Relaxed structures from a DFT study of SiH3 adsorbed on bare Mo(110)

They can include metastable forms and reference structures, such as a clean host or a free molecule. Learned potentials proposed many of the starting structures, and made any amorphous part.

A slab (H3Mo64Si), relaxed in r2SCAN+rVV10 with the first 32 atoms held:
68
Lattice="10.8912 0 0 -3.6304 10.2683 0 0 0 24" pbc="T T F"
Mo 0.908 1.284 5
Mo 3.63 1.284 5
Mo 6.353 1.284 5
Mo 9.076 1.284 5
Mo 0 3.851 5
Mo 2.723 3.851 5
Mo 5.446 3.851 5
Mo 8.168 3.851 5
Mo -0.908 6.418 5
Mo 1.815 6.418 5
Mo 4.538 6.418 5
Mo 7.261 6.418 5
Mo -1.815 8.985 5
Mo 0.908 8.985 5
Mo 3.63 8.985 5
Mo 6.353 8.985 5
Mo 0 0 7.223
Mo 2.723 0 7.223
Mo 5.446 0 7.223
Mo 8.168 0 7.223
Mo -0.908 2.567 7.223
Mo 1.815 2.567 7.223
Mo 4.538 2.567 7.223
Mo 7.261 2.567 7.223
Mo -1.815 5.134 7.223
Mo 0.908 5.134 7.223
Mo 3.63 5.134 7.223
Mo 6.353 5.134 7.223
Mo -2.723 7.701 7.223
Mo 0 7.701 7.223
Mo 2.723 7.701 7.223
Mo 5.446 7.701 7.223
Mo 3.615 1.266 9.431
Mo 0.001 3.85 9.447
Mo 5.458 3.841 9.428
Mo 1.816 6.417 9.448
Mo 7.272 6.438 9.431
Mo 3.631 8.984 9.447
Mo 0.904 1.288 9.461
Mo 6.347 1.278 9.458
Mo 9.07 1.288 9.457
Mo 2.727 3.849 9.464
Mo 8.171 3.858 9.458
Mo -0.903 6.415 9.46
Mo 4.541 6.414 9.464
Mo -1.814 8.984 9.463
Mo 0.911 8.981 9.46
Mo 6.348 8.986 9.461
Mo 0.001 -0.001 11.589
Mo -0.907 2.57 11.597
Mo 1.801 2.575 11.592
Mo 4.526 2.566 11.629
Mo -1.802 5.12 11.582
Mo 0.912 5.13 11.591
Mo 6.35 5.146 11.629
Mo 3.584 5.166 11.593
Mo -2.72 7.703 11.579
Mo -0.001 7.702 11.586
Mo 2.728 7.699 11.591
Mo 5.434 7.712 11.593
Mo -0.909 10.265 11.579
Mo 1.833 10.26 11.583
Mo 4.535 10.266 11.597
Mo 7.298 2.541 11.664
H 4.275 2.894 13.426
H 5.956 5.273 13.426
Si 5.845 3.568 13.522
H 5.834 3.576 15.007

A slab (H3Mo64Si), relaxed in r2SCAN+rVV10 with the first 32 atoms held:
68
Lattice="10.8912 0 0 -3.6304 10.2683 0 0 0 24" pbc="T T F"
Mo 0.908 1.284 5
Mo 3.63 1.284 5
Mo 6.353 1.284 5
Mo 9.076 1.284 5
Mo 0 3.851 5
Mo 2.723 3.851 5
Mo 5.446 3.851 5
Mo 8.168 3.851 5
Mo -0.908 6.418 5
Mo 1.815 6.418 5
Mo 4.538 6.418 5
Mo 7.261 6.418 5
Mo -1.815 8.985 5
Mo 0.908 8.985 5
Mo 3.63 8.985 5
Mo 6.353 8.985 5
Mo 0 0 7.223
Mo 2.723 0 7.223
Mo 5.446 0 7.223
Mo 8.168 0 7.223
Mo -0.908 2.567 7.223
Mo 1.815 2.567 7.223
Mo 4.538 2.567 7.223
Mo 7.261 2.567 7.223
Mo -1.815 5.134 7.223
Mo 0.908 5.134 7.223
Mo 3.63 5.134 7.223
Mo 6.353 5.134 7.223
Mo -2.723 7.701 7.223
Mo 0 7.701 7.223
Mo 2.723 7.701 7.223
Mo 5.446 7.701 7.223
Mo 0.894 1.283 9.444
Mo 3.611 1.263 9.424
Mo -0.002 3.85 9.446
Mo 7.274 6.442 9.424
Mo 3.63 8.986 9.446
Mo 6.349 8.998 9.444
Mo 6.348 1.277 9.457
Mo 9.064 1.292 9.455
Mo 2.725 3.848 9.465
Mo 5.457 3.842 9.462
Mo 8.173 3.857 9.457
Mo -0.901 6.416 9.455
Mo 1.822 6.413 9.461
Mo 4.541 6.416 9.465
Mo -1.815 8.984 9.455
Mo 0.911 8.979 9.455
Mo 8.158 0 11.595
Mo 10.879 0.008 11.571
Mo 4.496 2.502 11.62
Mo -0.911 2.577 11.595
Mo 1.783 2.582 11.598
Mo -1.808 5.127 11.593
Mo 0.908 5.149 11.586
Mo 6.4 5.195 11.62
Mo -2.711 7.695 11.569
Mo -0.01 7.708 11.598
Mo 2.709 7.696 11.586
Mo 5.42 7.726 11.598
Mo -0.898 10.259 11.569
Mo 1.824 10.264 11.593
Mo 7.289 2.547 11.68
Mo 3.635 5.13 11.697
H 3.195 3.345 12.735
H 5.171 6.141 12.735
Si 5.751 3.634 13.424
H 5.449 3.847 14.868

A slab (H3Mo64Si), relaxed in rev-vdW-DF2 with the first 32 atoms held:
68
Lattice="10.9054 0 0 -3.6351 10.2817 0 0 0 24.0312" pbc="T T F"
Mo 0.909 1.286 5.007
Mo 3.635 1.286 5.007
Mo 6.361 1.286 5.007
Mo 9.088 1.286 5.007
Mo 0 3.856 5.007
Mo 2.727 3.856 5.007
Mo 5.453 3.856 5.007
Mo 8.179 3.856 5.007
Mo -0.909 6.426 5.007
Mo 1.817 6.426 5.007
Mo 4.544 6.426 5.007
Mo 7.27 6.426 5.007
Mo -1.817 8.997 5.007
Mo 0.909 8.997 5.007
Mo 3.635 8.997 5.007
Mo 6.361 8.997 5.007
Mo 0 0 7.232
Mo 2.727 0 7.232
Mo 5.453 0 7.232
Mo 8.179 0 7.232
Mo -0.909 2.57 7.232
Mo 1.817 2.57 7.232
Mo 4.544 2.57 7.232
Mo 7.27 2.57 7.232
Mo -1.817 5.141 7.232
Mo 0.909 5.141 7.232
Mo 3.635 5.141 7.232
Mo 6.361 5.141 7.232
Mo -2.727 7.711 7.232
Mo 0 7.711 7.232
Mo 2.727 7.711 7.232
Mo 5.453 7.711 7.232
Mo 3.621 1.27 9.441
Mo 5.465 3.846 9.443
Mo 7.28 6.444 9.441
Mo 0.906 1.288 9.471
Mo 6.354 1.281 9.469
Mo 9.083 1.289 9.465
Mo 0.001 3.855 9.458
Mo 2.731 3.852 9.475
Mo 8.181 3.864 9.468
Mo -0.905 6.424 9.471
Mo 1.818 6.426 9.459
Mo 4.549 6.423 9.474
Mo -1.817 8.996 9.473
Mo 0.912 8.993 9.471
Mo 3.636 8.996 9.458
Mo 6.357 8.998 9.471
Mo 0.001 -0.001 11.602
Mo -0.906 2.574 11.611
Mo 1.804 2.575 11.604
Mo 4.533 2.572 11.644
Mo -1.807 5.132 11.595
Mo 0.91 5.138 11.605
Mo 3.586 5.176 11.599
Mo 6.356 5.15 11.643
Mo -2.725 7.713 11.595
Mo -0.001 7.712 11.6
Mo 2.73 7.712 11.605
Mo 5.444 7.722 11.604
Mo -0.911 10.279 11.594
Mo 1.83 10.274 11.596
Mo 4.541 10.277 11.611
Mo 7.319 2.536 11.665
H 4.318 2.931 13.461
H 5.945 5.234 13.46
Si 5.908 3.534 13.557
H 5.929 3.519 15.052

A slab (H3Mo64Si), relaxed in vdW-DF2 with the first 32 atoms held:
68
Lattice="11.1831 0 0 -3.7277 10.5435 0 0 0 24.6432" pbc="T T F"
Mo 0.932 1.318 5.134
Mo 3.727 1.318 5.134
Mo 6.523 1.318 5.134
Mo 9.319 1.318 5.134
Mo 0 3.954 5.134
Mo 2.796 3.954 5.134
Mo 5.592 3.954 5.134
Mo 8.387 3.954 5.134
Mo -0.932 6.59 5.134
Mo 1.864 6.59 5.134
Mo 4.66 6.59 5.134
Mo 7.456 6.59 5.134
Mo -1.864 9.226 5.134
Mo 0.932 9.226 5.134
Mo 3.727 9.226 5.134
Mo 6.523 9.226 5.134
Mo 0 0 7.417
Mo 2.796 0 7.417
Mo 5.592 0 7.417
Mo 8.387 0 7.417
Mo -0.932 2.636 7.417
Mo 1.864 2.636 7.417
Mo 4.66 2.636 7.417
Mo 7.456 2.636 7.417
Mo -1.864 5.272 7.417
Mo 0.932 5.272 7.417
Mo 3.727 5.272 7.417
Mo 6.523 5.272 7.417
Mo -2.796 7.907 7.417
Mo 0 7.907 7.417
Mo 2.796 7.907 7.417
Mo 5.592 7.907 7.417
Mo 0.93 1.319 9.713
Mo 3.714 1.307 9.689
Mo 6.51 1.313 9.712
Mo 9.315 1.321 9.707
Mo 2.803 3.946 9.718
Mo 5.606 3.943 9.708
Mo 0.001 3.953 9.7
Mo 8.387 3.968 9.712
Mo -0.928 6.589 9.715
Mo 1.862 6.591 9.701
Mo 4.669 6.586 9.718
Mo 7.461 6.606 9.689
Mo -1.863 9.225 9.716
Mo 0.933 9.222 9.715
Mo 3.729 9.225 9.7
Mo 6.521 9.226 9.713
Mo 0.001 -0.001 11.899
Mo -0.927 2.639 11.905
Mo 1.859 2.639 11.897
Mo -1.855 5.266 11.886
Mo 0.929 5.269 11.902
Mo 3.665 5.316 11.88
Mo -2.795 7.912 11.894
Mo -0.002 7.909 11.898
Mo 2.797 7.911 11.902
Mo 5.587 7.911 11.897
Mo -0.936 10.542 11.894
Mo 1.872 10.537 11.886
Mo 4.659 10.538 11.905
Mo 4.649 2.646 11.963
Mo 7.517 2.592 11.954
Mo 6.51 5.278 11.963
H 4.646 3.03 13.866
Si 6.2 3.523 13.945
H 6.146 5.154 13.866
H 6.336 3.428 15.422

A slab (H3Mo64Si), relaxed in RPBE with the first 32 atoms held:
68
Lattice="10.9969 0 0 -3.6656 10.3679 0 0 0 24.2328" pbc="T T F"
Mo 0.917 1.297 5.049
Mo 3.665 1.297 5.049
Mo 6.415 1.297 5.049
Mo 9.164 1.297 5.049
Mo 0 3.888 5.049
Mo 2.749 3.888 5.049
Mo 5.499 3.888 5.049
Mo 8.247 3.888 5.049
Mo -0.917 6.48 5.049
Mo 1.833 6.48 5.049
Mo 4.582 6.48 5.049
Mo 7.331 6.48 5.049
Mo -1.833 9.072 5.049
Mo 0.917 9.072 5.049
Mo 3.665 9.072 5.049
Mo 6.415 9.072 5.049
Mo 0 0 7.293
Mo 2.749 0 7.293
Mo 5.499 0 7.293
Mo 8.247 0 7.293
Mo -0.917 2.592 7.293
Mo 1.833 2.592 7.293
Mo 4.582 2.592 7.293
Mo 7.331 2.592 7.293
Mo -1.833 5.184 7.293
Mo 0.917 5.184 7.293
Mo 3.665 5.184 7.293
Mo 6.415 5.184 7.293
Mo -2.749 7.776 7.293
Mo 0 7.776 7.293
Mo 2.749 7.776 7.293
Mo 5.499 7.776 7.293
Mo 3.65 1.279 9.524
Mo 9.157 1.301 9.55
Mo 0.001 3.887 9.54
Mo 5.512 3.878 9.523
Mo 1.834 6.479 9.542
Mo 7.342 6.5 9.524
Mo 3.667 9.071 9.54
Mo 0.913 1.3 9.554
Mo 6.407 1.291 9.552
Mo 2.755 3.884 9.558
Mo 8.249 3.897 9.552
Mo -0.912 6.478 9.553
Mo 4.587 6.476 9.558
Mo -1.832 9.071 9.556
Mo 0.92 9.068 9.553
Mo 6.41 9.074 9.554
Mo 0 0 11.695
Mo -0.915 2.596 11.705
Mo 1.82 2.597 11.698
Mo 4.572 2.593 11.745
Mo -1.82 5.173 11.689
Mo 0.919 5.18 11.698
Mo 3.618 5.217 11.695
Mo 6.411 5.193 11.745
Mo -2.747 7.778 11.686
Mo -0.001 7.776 11.693
Mo 2.754 7.774 11.698
Mo 5.489 7.786 11.699
Mo -0.918 10.365 11.686
Mo 1.847 10.36 11.689
Mo 4.579 10.365 11.705
Mo 7.375 2.561 11.767
H 4.359 2.904 13.57
H 6.045 5.291 13.57
Si 5.934 3.58 13.654
H 5.94 3.576 15.153

A slab (H3Mo64Si), relaxed in rev-vdW-DF2 with the first 32 atoms held:
68
Lattice="10.9054 0 0 -3.6351 10.2817 0 0 0 24.0312" pbc="T T F"
Mo 0.909 1.286 5.007
Mo 3.635 1.286 5.007
Mo 6.361 1.286 5.007
Mo 9.088 1.286 5.007
Mo 0 3.856 5.007
Mo 2.727 3.856 5.007
Mo 5.453 3.856 5.007
Mo 8.179 3.856 5.007
Mo -0.909 6.426 5.007
Mo 1.817 6.426 5.007
Mo 4.544 6.426 5.007
Mo 7.27 6.426 5.007
Mo -1.817 8.997 5.007
Mo 0.909 8.997 5.007
Mo 3.635 8.997 5.007
Mo 6.361 8.997 5.007
Mo 0 0 7.232
Mo 2.727 0 7.232
Mo 5.453 0 7.232
Mo 8.179 0 7.232
Mo -0.909 2.57 7.232
Mo 1.817 2.57 7.232
Mo 4.544 2.57 7.232
Mo 7.27 2.57 7.232
Mo -1.817 5.141 7.232
Mo 0.909 5.141 7.232
Mo 3.635 5.141 7.232
Mo 6.361 5.141 7.232
Mo -2.727 7.711 7.232
Mo 0 7.711 7.232
Mo 2.727 7.711 7.232
Mo 5.453 7.711 7.232
Mo 2.744 3.884 9.43
Mo 6.345 8.968 9.425
Mo 0.902 1.287 9.454
Mo 3.637 1.292 9.479
Mo 6.365 1.28 9.46
Mo 9.085 1.281 9.467
Mo 8.191 3.844 9.473
Mo -0.002 3.857 9.471
Mo 5.458 3.856 9.468
Mo -0.911 6.428 9.46
Mo 1.812 6.437 9.463
Mo 4.542 6.431 9.461
Mo 7.273 6.418 9.468
Mo -1.824 8.995 9.465
Mo 0.898 9.006 9.474
Mo 3.632 8.994 9.461
Mo 8.165 0.006 11.607
Mo 4.562 2.563 11.635
Mo 7.297 2.551 11.598
Mo 1.829 2.662 11.629
Mo -1.814 5.134 11.608
Mo 6.361 5.125 11.591
Mo 0.859 5.172 11.601
Mo 3.612 5.156 11.599
Mo -2.716 7.713 11.604
Mo -0.018 7.73 11.6
Mo 2.718 7.706 11.602
Mo 5.449 7.708 11.578
Mo 7.236 10.234 11.587
Mo 1.823 10.274 11.609
Mo 2.674 0.017 11.71
Mo -0.891 2.558 11.706
H 4.202 0.877 12.744
H 3.262 3.506 12.726
Si 0.847 1.295 13.442
H 0.921 1.304 14.943

A slab (H3Mo64Si), relaxed in vdW-DF2 with the first 32 atoms held:
68
Lattice="11.1831 0 0 -3.7277 10.5435 0 0 0 24.6432" pbc="T T F"
Mo 0.932 1.318 5.134
Mo 3.727 1.318 5.134
Mo 6.523 1.318 5.134
Mo 9.319 1.318 5.134
Mo 0 3.954 5.134
Mo 2.796 3.954 5.134
Mo 5.592 3.954 5.134
Mo 8.387 3.954 5.134
Mo -0.932 6.59 5.134
Mo 1.864 6.59 5.134
Mo 4.66 6.59 5.134
Mo 7.456 6.59 5.134
Mo -1.864 9.226 5.134
Mo 0.932 9.226 5.134
Mo 3.727 9.226 5.134
Mo 6.523 9.226 5.134
Mo 0 0 7.417
Mo 2.796 0 7.417
Mo 5.592 0 7.417
Mo 8.387 0 7.417
Mo -0.932 2.636 7.417
Mo 1.864 2.636 7.417
Mo 4.66 2.636 7.417
Mo 7.456 2.636 7.417
Mo -1.864 5.272 7.417
Mo 0.932 5.272 7.417
Mo 3.727 5.272 7.417
Mo 6.523 5.272 7.417
Mo -2.796 7.907 7.417
Mo 0 7.907 7.417
Mo 2.796 7.907 7.417
Mo 5.592 7.907 7.417
Mo 0.924 1.321 9.707
Mo 3.728 1.328 9.727
Mo 6.526 1.313 9.703
Mo 9.318 1.31 9.713
Mo 8.403 3.94 9.718
Mo 0 3.954 9.716
Mo 2.816 3.985 9.673
Mo 5.598 3.955 9.713
Mo -0.935 6.593 9.703
Mo 1.858 6.602 9.708
Mo 4.657 6.597 9.706
Mo 7.457 6.58 9.712
Mo -1.873 9.225 9.711
Mo 0.919 9.238 9.72
Mo 3.724 9.223 9.704
Mo 6.506 9.194 9.666
Mo 8.369 0.005 11.899
Mo 4.681 2.627 11.935
Mo 7.484 2.617 11.894
Mo 1.87 2.739 11.945
Mo -1.858 5.261 11.906
Mo 0.876 5.304 11.895
Mo 3.704 5.286 11.897
Mo 6.522 5.256 11.886
Mo -2.789 7.912 11.899
Mo -0.023 7.931 11.898
Mo 2.787 7.898 11.899
Mo 5.587 7.907 11.874
Mo 1.873 10.534 11.903
Mo 7.425 10.493 11.902
Mo 2.737 0.012 12.015
Mo -0.914 2.624 12.01
H 4.322 0.885 13.035
H 3.376 3.588 13.027
Si 0.851 1.343 13.77
H 0.921 1.349 15.262

A slab (H3Mo64Si), relaxed in RPBE with the first 32 atoms held:
68
Lattice="10.9969 0 0 -3.6656 10.3679 0 0 0 24.2328" pbc="T T F"
Mo 0.917 1.297 5.049
Mo 3.665 1.297 5.049
Mo 6.415 1.297 5.049
Mo 9.164 1.297 5.049
Mo 0 3.888 5.049
Mo 2.749 3.888 5.049
Mo 5.499 3.888 5.049
Mo 8.247 3.888 5.049
Mo -0.917 6.48 5.049
Mo 1.833 6.48 5.049
Mo 4.582 6.48 5.049
Mo 7.331 6.48 5.049
Mo -1.833 9.072 5.049
Mo 0.917 9.072 5.049
Mo 3.665 9.072 5.049
Mo 6.415 9.072 5.049
Mo 0 0 7.293
Mo 2.749 0 7.293
Mo 5.499 0 7.293
Mo 8.247 0 7.293
Mo -0.917 2.592 7.293
Mo 1.833 2.592 7.293
Mo 4.582 2.592 7.293
Mo 7.331 2.592 7.293
Mo -1.833 5.184 7.293
Mo 0.917 5.184 7.293
Mo 3.665 5.184 7.293
Mo 6.415 5.184 7.293
Mo -2.749 7.776 7.293
Mo 0 7.776 7.293
Mo 2.749 7.776 7.293
Mo 5.499 7.776 7.293
Mo 0.908 1.297 9.537
Mo 6.418 1.292 9.544
Mo 9.161 1.29 9.55
Mo 2.768 3.919 9.511
Mo -0.919 6.482 9.543
Mo 1.827 6.492 9.546
Mo 4.58 6.486 9.543
Mo 6.397 9.042 9.506
Mo -1.841 9.069 9.548
Mo 3.66 9.071 9.545
Mo 3.667 1.305 9.562
Mo 0 3.889 9.554
Mo 5.505 3.889 9.551
Mo 8.263 3.875 9.557
Mo 7.334 6.471 9.551
Mo 0.903 9.084 9.557
Mo 8.233 0.007 11.7
Mo 4.593 2.585 11.732
Mo 7.359 2.571 11.691
Mo 1.847 2.683 11.732
Mo -1.828 5.176 11.701
Mo 0.866 5.213 11.696
Mo 3.643 5.196 11.691
Mo 6.415 5.167 11.684
Mo -2.739 7.78 11.697
Mo -0.017 7.794 11.693
Mo 2.739 7.771 11.694
Mo 5.494 7.773 11.669
Mo 7.299 10.321 11.686
Mo 1.831 10.366 11.705
Mo 2.695 0.02 11.812
Mo -0.892 2.577 11.808
H 4.241 0.882 12.84
H 3.291 3.538 12.82
Si 0.851 1.308 13.548
H 0.922 1.312 15.053
